Relaxed structures from a DFT study of F on O's site in amorphous Ga-Zn oxide (Ga:Zn = 1:1)

They can include metastable forms and reference structures, such as a clean host or a free molecule. Learned potentials proposed many of the starting structures, and made any amorphous part.

A periodic cell (FGa36O89Zn36, charge +1), relaxed in r2SCAN:
162
Lattice="12.6973 0 0 0 12.6973 0 0 0 12.6973" pbc="T T T"
O 0.149 12.022 0.026
O 5.493 1.027 0.142
Zn 7.045 7.305 0.126
O 8.154 1.079 0.157
O 0.458 7.238 0.199
Zn 6.756 2.509 0.45
Zn 3.726 1.07 0.811
Ga 0.619 5.521 0.939
O 7.114 11.292 0.941
O 2.976 11.97 0.9
Zn 12.018 8.684 1.207
F 10.106 11.998 1.307
O 7.853 8.503 1.424
Zn 10.05 4.756 1.547
O 5.827 6.214 1.531
Ga 8.278 12.614 1.537
Ga 11.515 1.825 1.7
Zn 1.308 11.596 1.687
O 3.056 8.091 1.814
O 0.603 1.808 2.009
O 1.941 4.858 2.106
O 11.847 5.423 2.069
Ga 6.832 9.829 2.143
O 0.558 9.89 2.102
O 7.046 3.374 2.161
Zn 2.105 2.987 2.28
O 10.34 3.024 2.422
O 8.657 5.844 2.36
O 10.737 8.009 2.548
O 3.518 1.798 2.62
Ga 6.923 5.16 2.581
Ga 8.934 7.664 2.643
Zn 4.661 7.363 2.652
Ga 1.801 8.817 2.9
O 7.917 0.711 3.114
O 5.52 9.041 3.146
Ga 11.748 6.7 3.371
O 7.91 10.64 3.388
O 0.837 7.302 3.46
O 4.87 11.845 3.483
O 11.253 0.863 3.567
Ga 7.353 2.391 3.662
Ga 2.01 5.844 3.652
O 1.846 12.312 3.696
Zn 0.528 1.066 3.838
Ga 3.628 0.444 3.85
Zn 6.681 12.14 3.92
O 3.68 6.36 4.136
Ga 10.345 2.465 4.185
O 6.407 5.199 4.335
Zn 4.417 10.121 4.311
O 8.386 8.001 4.432
O 2.484 9.666 4.4
Zn 10.713 11.992 4.723
O 8.704 2.96 4.794
O 6.031 2.175 4.915
Ga 1.429 11.028 4.986
O 1.083 5.139 5.056
O 11.213 6.428 5.075
Ga 8.147 9.883 5.054
O 1.482 2.068 5.155
O 12.35 10.97 5.188
Zn 7.202 6.576 5.388
O 9.9 10.308 5.434
O 11.482 3.249 5.47
Zn 5.626 3.938 5.595
O 3.906 0.484 5.7
O 7.15 11.654 5.734
Ga 0.625 3.546 5.771
Zn 9.773 7.491 5.82
O 9.829 0.533 5.977
Ga 3.875 6.414 5.968
Zn 0.355 6.711 6.128
Zn 5.718 0.664 6.218
O 5.513 7.229 6.292
O 4.528 9.978 6.338
Zn 10.516 4.888 6.432
Ga 11.447 9.803 6.416
O 8.778 5.93 6.453
Zn 2.345 1.116 6.608
Zn 8.021 2.797 6.645
O 2.328 7.07 6.679
O 7.56 9.102 6.728
O 4.16 4.716 6.817
O 1.812 11.661 6.819
Ga 8.394 12.467 6.822
Zn 10.979 1.759 6.9
O 12.593 8.449 6.94
Ga 5.766 8.855 7.108
O 7.209 1.122 7.441
O 6.731 4.07 7.351
O 9.789 3.2 7.49
O 10.109 8.457 7.524
Ga 3.354 10.754 7.509
O 12.58 1.057 7.626
O 0.979 3.707 7.567
O 11.752 5.943 7.689
O 11.436 11.019 7.812
Ga 0.247 12.002 7.919
Zn 8.056 5.549 8.142
Ga 8.73 9.527 8.132
O 8.617 11.364 8.235
Zn 2.847 3.647 8.283
Ga 5.38 4.937 8.299
Ga 2.357 7.717 8.369
O 2.626 1.628 8.462
Ga 11.602 7.682 8.493
O 2.516 9.528 8.591
O 4.402 11.837 8.576
Zn 0.183 5.034 8.938
O 6.454 6.28 8.93
Zn 0.503 2.287 8.975
O 5.87 9.094 8.964
O 3.857 6.935 9.164
Ga 9.716 3.236 9.314
Zn 7.04 1.161 9.424
Ga 3.711 0.57 9.517
O 1.129 6.852 9.502
O 4.308 4.157 9.584
O 8.858 4.794 9.704
Zn 11.15 10.597 9.689
O 12.257 8.996 9.801
Zn 5.575 10.803 9.798
O 0.437 11.673 9.764
O 8.834 1.772 9.95
O 11.495 3.433 9.883
Ga 5.481 7.507 9.893
O 9.2 9.562 9.942
O 5.2 1.558 9.979
O 1.681 4.209 9.978
Zn 1.304 9.868 10.075
Zn 8.655 11.437 10.217
O 10.929 6.882 10.291
Zn 2.818 5.792 10.375
O 6.949 12.134 10.515
O 0.682 1.805 10.88
O 2.772 12.447 10.92
Ga 4.787 3.012 11.033
Ga 9.632 5.743 11.047
O 10.349 11.975 11.035
Zn 12.658 7.462 11.054
Ga 0.943 0.044 11.208
Zn 9.8 8.472 11.408
Ga 1.736 3.219 11.514
Zn 9.574 1.12 11.587
Ga 11.566 3.349 11.744
O 5.524 7.322 11.675
O 2.28 9.513 11.706
O 5.044 10.807 11.693
O 8.698 7.015 11.917
O 3.296 2.609 12.135
O 5.895 3.946 12.108
Ga 3.29 10.991 12.097
Ga 6.196 12.175 12.247
O 10.259 4.536 12.297
O 2.984 5.958 12.254
O 0.419 4.052 12.513
O 10.979 9.522 12.524
Ga 11.179 11.306 12.532
O 11.107 1.777 12.606
Zn 4.867 5.586 12.576
Zn 2.563 7.819 12.673

A periodic cell (FGa36O89Zn36, charge +1), relaxed in HSE06:
162
Lattice="12.6973 0 0 0 12.6973 0 0 0 12.6973" pbc="T T T"
O 0.137 12.022 0.021
Zn 7.06 7.305 0.125
O 5.503 1.009 0.151
O 8.162 1.081 0.158
O 0.457 7.23 0.191
Zn 6.753 2.506 0.453
Zn 3.739 1.058 0.82
Ga 0.62 5.522 0.94
O 7.108 11.288 0.948
O 2.968 11.965 0.889
Zn 12.01 8.682 1.205
F 10.09 11.977 1.303
O 7.852 8.503 1.435
Zn 10.054 4.772 1.547
O 5.832 6.211 1.533
Ga 8.27 12.614 1.525
Ga 11.523 1.851 1.708
Zn 1.305 11.582 1.677
O 3.038 8.085 1.829
O 0.603 1.838 2.017
O 1.935 4.87 2.113
O 11.851 5.439 2.067
Ga 6.828 9.823 2.146
O 0.559 9.881 2.103
O 7.046 3.373 2.168
Zn 2.119 2.998 2.279
O 10.357 3.048 2.432
O 8.65 5.85 2.355
O 3.518 1.796 2.624
Ga 6.924 5.157 2.58
Zn 4.654 7.358 2.649
Ga 8.933 7.664 2.648
O 10.734 8.003 2.552
Ga 1.792 8.813 2.913
O 7.906 0.706 3.097
O 5.504 9.046 3.129
Ga 11.748 6.702 3.375
O 7.892 10.627 3.402
O 0.834 7.303 3.483
O 4.862 11.85 3.492
O 11.254 0.882 3.561
Ga 7.359 2.384 3.661
Ga 2.007 5.847 3.659
O 1.844 12.319 3.701
Zn 0.534 1.077 3.832
Ga 3.626 0.447 3.856
Zn 6.681 12.135 3.91
O 3.675 6.354 4.142
Ga 10.355 2.481 4.184
O 6.41 5.202 4.33
Zn 4.409 10.122 4.305
O 8.389 7.999 4.436
O 2.472 9.678 4.399
Zn 10.711 12.001 4.72
O 8.71 2.941 4.791
O 6.045 2.174 4.916
Ga 1.425 11.039 4.986
O 1.083 5.133 5.056
O 11.211 6.424 5.071
Ga 8.157 9.874 5.054
O 1.469 2.07 5.169
O 12.349 10.98 5.181
Zn 7.202 6.569 5.393
O 9.903 10.306 5.429
O 11.483 3.251 5.479
Zn 5.625 3.938 5.584
O 3.909 0.502 5.697
O 7.139 11.688 5.735
Ga 0.624 3.55 5.78
Zn 9.773 7.482 5.822
O 9.83 0.529 5.982
Ga 3.878 6.415 5.97
Zn 0.357 6.719 6.121
Zn 5.731 0.656 6.209
O 5.511 7.238 6.29
O 4.524 9.977 6.342
Zn 10.517 4.893 6.442
Ga 11.452 9.816 6.406
O 8.777 5.931 6.464
Zn 2.35 1.115 6.607
Zn 8.024 2.795 6.646
O 2.335 7.067 6.684
O 7.554 9.13 6.726
O 4.165 4.72 6.811
O 1.807 11.657 6.821
Ga 8.39 12.478 6.822
Zn 10.974 1.758 6.898
O 12.578 8.454 6.924
Ga 5.764 8.859 7.106
O 6.729 4.069 7.343
O 7.216 1.127 7.454
O 9.789 3.2 7.502
O 10.107 8.462 7.517
Ga 3.347 10.744 7.51
O 12.567 1.056 7.647
O 0.98 3.708 7.573
O 11.759 5.956 7.689
O 11.447 11.019 7.806
Ga 0.248 12.008 7.923
Zn 8.048 5.533 8.15
Ga 8.743 9.542 8.116
O 8.63 11.372 8.225
Zn 2.848 3.631 8.296
Ga 5.378 4.927 8.289
Ga 2.367 7.706 8.373
O 2.631 1.62 8.462
Ga 11.598 7.693 8.478
O 2.508 9.515 8.58
O 4.382 11.821 8.587
Zn 0.201 5.045 8.928
O 6.444 6.27 8.917
Zn 0.493 2.292 8.984
O 5.862 9.085 8.959
O 3.858 6.931 9.171
Ga 9.717 3.234 9.322
Zn 7.04 1.159 9.435
Ga 3.707 0.562 9.52
O 1.142 6.844 9.507
O 4.318 4.144 9.574
O 8.87 4.794 9.709
Zn 11.156 10.595 9.68
O 12.259 8.988 9.788
Zn 5.568 10.792 9.801
O 0.435 11.668 9.764
O 11.492 3.426 9.896
Ga 5.485 7.497 9.885
O 9.206 9.57 9.923
O 5.192 1.546 9.989
O 8.834 1.781 9.965
O 1.688 4.197 9.982
Zn 1.306 9.864 10.067
Zn 8.659 11.44 10.205
O 10.925 6.885 10.284
Zn 2.817 5.788 10.381
O 6.949 12.12 10.522
O 0.685 1.795 10.885
O 2.762 12.437 10.914
Ga 4.779 3.006 11.03
Ga 9.636 5.748 11.046
Zn 12.655 7.451 11.042
O 10.347 11.972 11.041
Ga 0.938 0.037 11.206
Zn 9.806 8.473 11.383
Ga 1.732 3.207 11.513
Zn 9.585 1.122 11.595
O 5.55 7.315 11.662
O 2.28 9.513 11.702
O 5.036 10.805 11.693
Ga 11.569 3.362 11.751
O 8.709 7.022 11.91
O 3.292 2.603 12.131
O 5.887 3.932 12.101
Ga 3.285 10.989 12.091
Ga 6.191 12.16 12.247
O 10.269 4.551 12.296
O 3 5.967 12.252
O 0.426 4.058 12.507
O 10.983 9.521 12.514
Ga 11.173 11.302 12.532
O 11.11 1.799 12.619
Zn 4.883 5.59 12.571
Zn 2.556 7.82 12.687

A periodic cell (Ga36O90Zn36), relaxed in r2SCAN:
162
Lattice="12.6973 0 0 0 12.6973 0 0 0 12.6973" pbc="T T T"
O 8.064 1.022 0.073
O 5.455 1.057 0.148
Zn 7.038 7.316 0.128
O 0.453 7.243 0.242
Zn 6.737 2.506 0.462
Zn 3.699 1.087 0.816
O 2.972 11.979 0.942
Ga 0.586 5.512 0.965
O 7.237 11.313 0.96
Zn 12.015 8.763 1.229
O 7.871 8.487 1.434
O 10.339 12.414 1.363
O 5.841 6.224 1.533
Ga 8.478 12.637 1.517
Ga 11.311 1.427 1.591
Zn 10.059 4.636 1.581
Zn 1.25 11.694 1.678
O 3.095 8.115 1.807
O 0.443 1.531 1.956
O 1.872 4.756 2.123
O 11.82 5.38 2.107
O 0.588 9.926 2.116
Ga 6.892 9.855 2.141
Zn 1.844 2.849 2.238
O 7.07 3.386 2.154
O 10.338 2.841 2.347
O 8.69 5.815 2.367
O 10.75 8.01 2.547
O 3.388 1.799 2.61
Ga 6.942 5.168 2.58
Zn 4.688 7.389 2.661
Ga 8.953 7.641 2.65
Ga 1.822 8.823 2.882
O 7.901 0.718 3.061
O 5.553 9.074 3.136
Ga 11.762 6.705 3.367
O 0.865 7.274 3.385
O 7.957 10.63 3.415
O 4.877 11.874 3.504
Ga 7.398 2.386 3.645
Ga 2.017 5.8 3.631
O 1.83 12.292 3.739
Ga 3.591 0.447 3.833
O 11.238 0.818 3.814
Zn 0.467 1.012 3.879
Zn 6.715 12.139 3.89
O 3.68 6.349 4.115
Ga 10.39 2.467 4.153
O 6.417 5.223 4.331
Zn 4.432 10.14 4.306
O 8.393 7.991 4.434
O 2.503 9.64 4.404
O 8.746 2.955 4.78
O 6.076 2.196 4.908
Zn 10.683 11.958 4.851
Ga 1.43 10.988 5.002
O 1.466 2.082 5.122
O 1.095 5.15 5.066
O 11.241 6.476 5.083
Ga 8.145 9.875 5.082
O 12.361 10.922 5.275
Zn 7.203 6.601 5.392
O 11.477 3.295 5.465
O 9.908 10.247 5.49
Zn 5.648 3.953 5.581
O 3.889 0.537 5.68
O 7.138 11.615 5.725
Ga 0.621 3.553 5.765
Zn 9.781 7.508 5.834
Ga 3.873 6.417 5.953
O 9.773 0.487 6.112
Zn 5.691 0.694 6.189
Zn 0.353 6.697 6.162
O 5.501 7.25 6.276
O 4.532 9.992 6.345
Zn 10.512 4.896 6.429
O 8.78 5.944 6.45
Ga 11.452 9.761 6.496
Zn 2.315 1.121 6.589
Zn 8.028 2.763 6.627
O 2.333 7.069 6.676
O 4.175 4.72 6.801
O 7.568 9.058 6.753
O 1.829 11.659 6.821
Zn 10.956 1.762 6.884
Ga 8.32 12.428 6.881
O 12.632 8.432 7.028
Ga 5.763 8.865 7.123
O 6.75 4.065 7.347
O 7.151 1.114 7.439
O 9.782 3.219 7.481
Ga 3.362 10.755 7.531
O 12.582 1.043 7.57
O 0.982 3.692 7.565
O 10.135 8.432 7.569
O 11.75 5.927 7.687
O 11.418 11.004 7.867
Ga 0.239 11.984 7.891
Zn 8.052 5.557 8.136
Ga 8.736 9.482 8.172
Zn 2.844 3.647 8.294
Ga 5.387 4.918 8.288
O 8.542 11.308 8.272
O 2.633 1.623 8.449
Ga 2.325 7.726 8.364
Ga 11.637 7.657 8.559
O 2.508 9.53 8.596
O 4.408 11.826 8.606
Zn 0.517 2.248 8.937
O 6.433 6.289 8.905
Zn 0.14 4.998 8.958
O 5.84 9.106 8.981
O 3.824 6.951 9.181
Ga 9.716 3.271 9.303
Zn 7.023 1.169 9.425
Ga 3.711 0.569 9.524
O 1.084 6.868 9.489
O 4.312 4.158 9.576
O 8.861 4.83 9.707
O 0.488 11.688 9.727
Zn 11.191 10.627 9.771
O 8.811 1.809 9.901
O 11.498 3.479 9.87
Ga 5.459 7.507 9.888
O 12.27 9.018 9.882
Zn 5.582 10.811 9.864
O 5.191 1.572 9.976
O 1.686 4.239 9.972
O 9.17 9.522 9.982
Zn 1.329 9.886 10.109
Zn 8.645 11.4 10.244
O 10.972 6.862 10.303
Zn 2.796 5.815 10.387
O 6.957 12.157 10.52
O 0.712 1.802 10.827
O 2.8 12.454 10.946
Ga 4.777 3.015 11.041
O 10.338 11.964 11.028
Ga 9.636 5.784 11.052
Zn 12.666 7.472 11.101
Ga 0.962 0.043 11.188
Zn 9.532 1.126 11.531
Ga 1.721 3.226 11.491
Zn 9.774 8.549 11.521
Ga 11.543 3.395 11.742
O 5.523 7.319 11.67
O 2.35 9.526 11.71
O 5.106 10.86 11.771
O 8.689 7.053 11.903
O 3.278 2.625 12.125
O 5.886 3.956 12.11
Ga 3.34 11.015 12.146
O 10.252 4.583 12.311
O 2.984 5.973 12.265
Ga 6.303 12.25 12.301
O 11.074 1.806 12.467
O 0.415 4.061 12.504
Zn 4.864 5.59 12.581
O 10.917 9.623 12.614
Ga 11.104 11.437 12.646
Zn 2.583 7.836 12.676
O 0.172 11.983 12.658

A periodic cell (FGa36O89Zn36, charge -1), relaxed in r2SCAN:
162
Lattice="12.6973 0 0 0 12.6973 0 0 0 12.6973" pbc="T T T"
O 8.003 0.912 0.025
O 5.38 1.03 0.126
Zn 7.052 7.243 0.101
Ga 10.737 11.422 0.068
O 0.439 7.232 0.216
Zn 6.731 2.41 0.482
Zn 3.629 1.042 0.824
O 2.76 12.003 0.944
Ga 0.576 5.506 0.951
O 7.095 11.244 0.964
Zn 11.956 8.778 1.16
Ga 8.637 12.374 1.329
O 7.807 8.426 1.431
Ga 11.657 1.674 1.475
Zn 10.088 4.663 1.534
O 5.839 6.147 1.542
Zn 0.966 11.71 1.562
O 3.094 8.117 1.792
O 0.679 1.865 2.019
O 7.144 3.308 2.145
O 1.928 4.88 2.107
O 11.828 5.415 2.115
Ga 6.828 9.8 2.13
O 0.537 9.906 2.058
F 11.636 12.608 2.155
O 10.518 2.851 2.329
Zn 2.177 3.025 2.353
O 8.701 5.766 2.376
O 10.706 8.019 2.492
O 3.583 1.817 2.633
Ga 6.958 5.088 2.578
Zn 4.69 7.348 2.644
Ga 8.923 7.61 2.629
Ga 1.819 8.883 2.828
O 8.074 0.591 2.905
O 5.513 9.03 3.152
Ga 11.758 6.776 3.349
O 0.853 7.354 3.367
O 7.942 10.537 3.39
O 4.932 11.866 3.52
Ga 7.597 2.243 3.568
Ga 2.022 5.919 3.619
Ga 3.639 0.432 3.837
Zn 6.812 12.126 3.797
O 1.854 12.379 3.767
Zn 0.575 1.148 3.881
Ga 10.569 2.663 4.148
O 3.703 6.367 4.119
O 6.419 5.177 4.323
Zn 4.427 10.14 4.302
O 8.379 7.953 4.421
O 2.483 9.699 4.352
O 11.467 1.079 4.514
O 8.863 2.963 4.7
O 6.325 2.087 4.925
Ga 1.411 11.044 4.962
Zn 10.681 12.027 4.951
O 1.619 2.26 5.112
O 1.167 5.267 5.084
O 11.276 6.608 5.076
Ga 8.131 9.842 5.074
O 12.348 10.932 5.27
O 11.558 3.591 5.445
Zn 7.19 6.581 5.368
O 9.893 10.24 5.472
Zn 5.758 3.848 5.554
O 3.929 0.576 5.676
O 7.109 11.563 5.698
Ga 0.691 3.669 5.775
Zn 9.771 7.533 5.832
Ga 3.877 6.349 5.961
Zn 5.74 0.574 6.146
Zn 0.356 6.776 6.147
O 9.61 0.451 6.182
O 5.494 7.209 6.263
O 4.497 9.981 6.333
O 8.788 5.949 6.433
Zn 8.075 2.569 6.545
Zn 10.511 4.931 6.471
Ga 11.418 9.783 6.498
Zn 2.362 1.2 6.567
Zn 10.999 1.689 6.661
O 2.366 7.078 6.694
O 7.524 9.005 6.731
O 4.226 4.648 6.77
O 1.842 11.678 6.785
O 12.612 8.474 7.045
Ga 8.253 12.29 6.968
Ga 5.714 8.831 7.09
O 6.81 3.949 7.334
O 9.811 3.138 7.398
O 7.105 1 7.495
O 12.611 1.083 7.504
Ga 3.329 10.741 7.52
O 1.023 3.745 7.587
O 10.102 8.44 7.599
O 11.752 5.962 7.698
O 11.412 11.063 7.833
Ga 0.252 12.02 7.806
Zn 8.051 5.486 8.091
Ga 8.609 9.325 8.236
Zn 2.851 3.618 8.345
Ga 5.428 4.787 8.263
O 8.557 11.159 8.323
Ga 2.336 7.718 8.383
O 2.6 1.607 8.463
Ga 11.611 7.686 8.556
O 2.471 9.526 8.594
O 4.348 11.786 8.635
Zn 0.462 2.27 8.913
Zn 0.181 5.043 8.939
O 6.425 6.207 8.864
O 5.749 9.057 8.947
Ga 9.707 3.199 9.211
O 3.805 6.923 9.21
Ga 3.654 0.533 9.543
Zn 6.992 1.089 9.456
O 1.063 6.903 9.51
O 4.336 4.1 9.581
O 8.907 4.789 9.648
O 0.478 11.721 9.658
O 11.492 3.435 9.797
Zn 11.282 10.791 9.77
O 8.774 1.8 9.897
Ga 5.475 7.438 9.854
O 12.19 9.067 9.862
Zn 5.496 10.736 9.893
O 5.148 1.512 9.999
O 1.683 4.25 10.006
O 8.631 9.22 10.068
Zn 1.284 9.889 10.087
O 10.927 6.884 10.303
Zn 8.526 11.163 10.301
Zn 2.79 5.814 10.416
O 6.888 12.072 10.523
O 0.658 1.82 10.832
Ga 9.638 5.721 11.03
O 10.202 11.874 10.962
O 2.697 12.467 10.966
Ga 4.768 2.949 11.077
Zn 12.613 7.525 11.098
Ga 0.841 0.038 11.182
Zn 9.475 1.041 11.495
Ga 1.702 3.219 11.513
Zn 9.723 8.477 11.458
O 5.554 7.238 11.636
Ga 11.544 3.336 11.653
O 2.26 9.522 11.714
O 4.98 10.859 11.784
O 8.757 6.919 12.029
O 5.879 3.894 12.137
O 3.249 2.627 12.164
Ga 3.221 11.03 12.168
O 10.26 4.5 12.272
O 2.987 5.965 12.285
Ga 6.239 12.216 12.307
O 11.06 1.752 12.442
O 0.369 4.043 12.502
O 10.867 9.579 12.515
O 12.611 11.958 12.548
Zn 4.866 5.541 12.582
Zn 2.54 7.825 12.675

A periodic cell (FGa36O89Zn36, charge -1), relaxed in HSE06:
162
Lattice="12.6973 0 0 0 12.6973 0 0 0 12.6973" pbc="T T T"
O 7.999 0.909 0.024
O 5.382 1.014 0.136
Zn 7.061 7.241 0.1
Ga 10.728 11.417 0.056
O 0.432 7.222 0.211
Zn 6.721 2.407 0.484
Zn 3.636 1.034 0.838
O 2.75 11.998 0.93
Ga 0.571 5.505 0.955
O 7.093 11.241 0.969
Zn 11.935 8.769 1.164
Ga 8.631 12.376 1.322
O 7.804 8.421 1.44
Ga 11.651 1.683 1.484
Zn 10.088 4.669 1.538
O 5.839 6.146 1.543
Zn 0.955 11.671 1.513
O 3.072 8.116 1.807
O 0.668 1.883 2.029
O 7.141 3.308 2.149
O 1.917 4.889 2.115
O 11.827 5.425 2.116
Ga 6.829 9.796 2.128
O 0.527 9.893 2.06
F 11.621 12.616 2.135
O 10.525 2.863 2.34
Zn 2.173 3.031 2.354
O 8.691 5.77 2.372
O 10.699 8.007 2.503
O 3.577 1.82 2.639
Ga 6.955 5.086 2.575
Zn 4.68 7.349 2.64
Ga 8.917 7.608 2.638
Ga 1.804 8.88 2.844
O 8.075 0.593 2.896
O 5.496 9.041 3.127
Ga 11.754 6.773 3.356
O 0.844 7.355 3.389
O 7.932 10.527 3.395
O 4.932 11.884 3.54
Ga 7.603 2.241 3.565
Ga 2.014 5.921 3.627
Zn 6.819 12.122 3.788
O 1.873 12.395 3.804
Ga 3.646 0.452 3.857
Zn 0.587 1.154 3.882
O 3.694 6.364 4.122
Ga 10.574 2.659 4.152
O 6.421 5.18 4.316
Zn 4.421 10.148 4.291
O 8.376 7.954 4.424
O 2.476 9.708 4.351
O 11.474 1.082 4.5
O 8.869 2.945 4.7
O 6.331 2.089 4.916
Zn 10.698 12.025 4.945
Ga 1.418 11.054 4.971
O 1.614 2.269 5.126
O 1.156 5.263 5.083
O 11.267 6.6 5.076
Ga 8.143 9.847 5.076
O 12.359 10.929 5.267
Zn 7.192 6.577 5.371
O 11.556 3.578 5.459
Zn 5.752 3.848 5.54
O 9.906 10.227 5.463
O 3.946 0.61 5.688
O 7.127 11.582 5.694
Ga 0.688 3.672 5.786
Zn 9.766 7.529 5.834
Ga 3.882 6.355 5.958
Zn 5.763 0.575 6.14
Zn 0.351 6.778 6.146
O 9.636 0.439 6.182
O 5.492 7.222 6.257
O 4.499 9.986 6.336
O 8.786 5.95 6.445
Zn 8.077 2.581 6.548
Zn 10.512 4.933 6.477
Ga 11.428 9.789 6.494
Zn 2.37 1.205 6.569
Zn 11.002 1.694 6.663
O 2.371 7.071 6.696
O 7.522 9.027 6.73
O 4.232 4.657 6.755
O 1.846 11.673 6.793
O 12.603 8.473 7.04
Ga 8.269 12.302 6.962
Ga 5.716 8.837 7.088
O 6.802 3.949 7.325
O 9.81 3.138 7.413
O 7.125 1.003 7.498
O 12.605 1.08 7.519
Ga 3.329 10.731 7.525
O 1.022 3.746 7.595
O 10.102 8.446 7.595
O 11.755 5.972 7.702
O 11.429 11.062 7.827
Ga 0.26 12.024 7.809
Zn 8.041 5.47 8.099
Ga 5.42 4.784 8.248
Ga 8.619 9.34 8.222
O 8.572 11.169 8.311
Zn 2.845 3.604 8.363
Ga 2.344 7.705 8.382
O 2.603 1.6 8.468
Ga 11.603 7.694 8.548
O 2.469 9.511 8.584
O 4.334 11.774 8.647
Zn 0.454 2.273 8.92
Zn 0.186 5.048 8.937
O 6.413 6.199 8.851
O 5.739 9.048 8.943
Ga 9.709 3.199 9.222
O 3.804 6.915 9.212
Ga 3.656 0.529 9.545
Zn 6.995 1.088 9.461
O 1.077 6.895 9.517
O 4.345 4.085 9.566
O 8.916 4.79 9.653
O 0.485 11.716 9.655
O 11.49 3.434 9.81
Ga 5.475 7.428 9.845
Zn 11.295 10.794 9.762
O 8.775 1.811 9.914
O 12.192 9.059 9.857
Zn 5.494 10.728 9.897
O 5.145 1.506 10.006
O 1.687 4.242 10.012
O 8.635 9.23 10.048
Zn 1.289 9.881 10.079
O 10.924 6.885 10.296
Zn 8.527 11.169 10.286
Zn 2.773 5.822 10.423
O 6.886 12.065 10.527
O 0.659 1.812 10.835
Ga 9.641 5.724 11.029
O 10.203 11.871 10.954
O 2.694 12.46 10.96
Ga 4.759 2.947 11.069
Zn 12.609 7.513 11.089
Ga 0.844 0.034 11.173
Zn 9.721 8.479 11.436
Zn 9.48 1.041 11.505
Ga 1.697 3.209 11.513
O 5.574 7.229 11.621
Ga 11.545 3.346 11.662
O 2.262 9.526 11.712
O 4.979 10.858 11.787
O 8.759 6.923 12.016
O 5.869 3.883 12.129
O 3.245 2.62 12.153
Ga 3.223 11.03 12.159
O 10.268 4.514 12.273
O 2.999 5.977 12.283
Ga 6.241 12.21 12.309
O 11.061 1.769 12.452
O 0.374 4.048 12.499
O 10.856 9.576 12.516
O 12.602 11.952 12.525
Zn 4.876 5.546 12.576
Zn 2.53 7.829 12.69
